Relaxed crystal structures

Rb6PbBr8 (R-3), relaxed in r2SCAN+rVV10:
{"group": "R-3", "cell": {"a": 9.961, "c": 20.009}, "sites": [["Rb", "18f", 0.0154, 0.403, 0.9208], ["Pb", "3a", 0, 0, 0], ["Br", "6c", 0, 0, 0.3415], ["Br", "18f", 0.0084, 0.2547, 0.086]]}

Rb8PbBr7 (P-43m), relaxed in r2SCAN+rVV10:
{"group": "P-43m", "cell": {"a": 13.757}, "sites": [["Pb", "4e", 0.0794, 0.0794, 0.0794], ["Rb", "4e", 0.8385, 0.8385, 0.8385], ["Rb", "12i", 0.1168, 0.1168, 0.3613], ["Br", "12i", 0.8687, 0.8687, 0.6035], ["Br", "12i", 0.3689, 0.3689, 0.1226], ["Rb", "12i", 0.6187, 0.6187, 0.8743], ["Rb", "4e", 0.3726, 0.3726, 0.3726], ["Br", "4e", 0.6242, 0.6242, 0.6242]]}

Rb2PbBr4 (Pbca), relaxed in r2SCAN+rVV10:
{"group": "Pbca", "cell": {"a": 7.004, "b": 8.796, "c": 17.71}, "sites": [["Pb", "4a", 0, 0, 0], ["Rb", "8c", -0.0413, 0.1075, 0.3476], ["Br", "8c", 0.1454, 0.3174, 0.0326], ["Br", "8c", 0.9301, 0.9842, 0.1674]]}

Rb2PbBr4 (Pbam), relaxed in r2SCAN+rVV10:
{"group": "Pbam", "cell": {"a": 8.509, "b": 13.34, "c": 4.679}, "sites": [["Rb", "4g", 0.0846, 0.3201, 0], ["Pb", "2b", 0, 0, 0.5], ["Br", "4g", 0.2224, 0.0537, 0], ["Br", "4h", 0.1355, 0.7939, 0.5]]}
